Relaxed crystal structures

CaCd4S5 (P3m1), relaxed in r2SCAN:
{"group": "P3m1", "cell": {"a": 4.22, "c": 34.289}, "sites": [["Ca", "1a", 0, 0, 0], ["Ca", "1a", 0, 0, 0.2077], ["Cd", "1a", 0, 0, 0.4089], ["Cd", "1a", 0, 0, 0.6037], ["Cd", "1a", 0, 0, 0.7986], ["Cd", "1b", "1/3", "2/3", 0.1034], ["Cd", "1b", "1/3", "2/3", 0.3115], ["Cd", "1b", "1/3", "2/3", 0.5063], ["Cd", "1b", "1/3", "2/3", 0.7011], ["Cd", "1b", "1/3", "2/3", 0.8957], ["S", "1a", 0, 0, 0.1276], ["S", "1a", 0, 0, 0.3345], ["S", "1a", 0, 0, 0.5293], ["S", "1a", 0, 0, 0.7241], ["S", "1a", 0, 0, 0.9199], ["S", "1b", "1/3", "2/3", 0.0294], ["S", "1b", "1/3", "2/3", 0.2373], ["S", "1b", "1/3", "2/3", 0.4319], ["S", "1b", "1/3", "2/3", 0.6267], ["S", "1b", "1/3", "2/3", 0.8215]]}

CaZn4S5 (P3m1), relaxed in r2SCAN:
{"group": "P3m1", "cell": {"a": 3.894, "c": 32.75}, "sites": [["Ca", "1a", 0, 0, 0], ["Ca", "1a", 0, 0, 0.2177], ["Zn", "1a", 0, 0, 0.4216], ["Zn", "1a", 0, 0, 0.6099], ["Zn", "1a", 0, 0, 0.7982], ["Zn", "1b", "1/3", "2/3", 0.1099], ["Zn", "1b", "1/3", "2/3", 0.3278], ["Zn", "1b", "1/3", "2/3", 0.5158], ["Zn", "1b", "1/3", "2/3", 0.704], ["Zn", "1b", "1/3", "2/3", 0.892], ["S", "1a", 0, 0, 0.1335], ["S", "1a", 0, 0, 0.3503], ["S", "1a", 0, 0, 0.5386], ["S", "1a", 0, 0, 0.7268], ["S", "1a", 0, 0, 0.9159], ["S", "1b", "1/3", "2/3", 0.039], ["S", "1b", "1/3", "2/3", 0.2568], ["S", "1b", "1/3", "2/3", 0.4444], ["S", "1b", "1/3", "2/3", 0.6327], ["S", "1b", "1/3", "2/3", 0.8209]]}

MgCd4S5 (P3m1), relaxed in r2SCAN:
{"group": "P3m1", "cell": {"a": 4.137, "c": 33.551}, "sites": [["Mg", "1a", 0, 0, 0], ["Mg", "1a", 0, 0, 0.1957], ["Cd", "1a", 0, 0, 0.3942], ["Cd", "1a", 0, 0, 0.597], ["Cd", "1a", 0, 0, 0.7999], ["Cd", "1b", "1/3", "2/3", 0.0968], ["Cd", "1b", "1/3", "2/3", 0.2925], ["Cd", "1b", "1/3", "2/3", 0.4956], ["Cd", "1b", "1/3", "2/3", 0.6984], ["Cd", "1b", "1/3", "2/3", 0.9013], ["S", "1a", 0, 0, 0.1226], ["S", "1a", 0, 0, 0.3182], ["S", "1a", 0, 0, 0.521], ["S", "1a", 0, 0, 0.7239], ["S", "1a", 0, 0, 0.9269], ["S", "1b", "1/3", "2/3", 0.0209], ["S", "1b", "1/3", "2/3", 0.2165], ["S", "1b", "1/3", "2/3", 0.4196], ["S", "1b", "1/3", "2/3", 0.6225], ["S", "1b", "1/3", "2/3", 0.8253]]}

MgCd4Se5 (P3m1), relaxed in r2SCAN:
{"group": "P3m1", "cell": {"a": 4.317, "c": 35.132}, "sites": [["Mg", "1a", 0, 0, 0], ["Mg", "1a", 0, 0, 0.1964], ["Cd", "1a", 0, 0, 0.3949], ["Cd", "1a", 0, 0, 0.5973], ["Cd", "1a", 0, 0, 0.7997], ["Cd", "1b", "1/3", "2/3", 0.097], ["Cd", "1b", "1/3", "2/3", 0.2935], ["Cd", "1b", "1/3", "2/3", 0.4961], ["Cd", "1b", "1/3", "2/3", 0.6985], ["Cd", "1b", "1/3", "2/3", 0.9008], ["Se", "1a", 0, 0, 0.123], ["Se", "1a", 0, 0, 0.3192], ["Se", "1a", 0, 0, 0.5216], ["Se", "1a", 0, 0, 0.724], ["Se", "1a", 0, 0, 0.9265], ["Se", "1b", "1/3", "2/3", 0.0214], ["Se", "1b", "1/3", "2/3", 0.2178], ["Se", "1b", "1/3", "2/3", 0.4204], ["Se", "1b", "1/3", "2/3", 0.6228], ["Se", "1b", "1/3", "2/3", 0.8251]]}
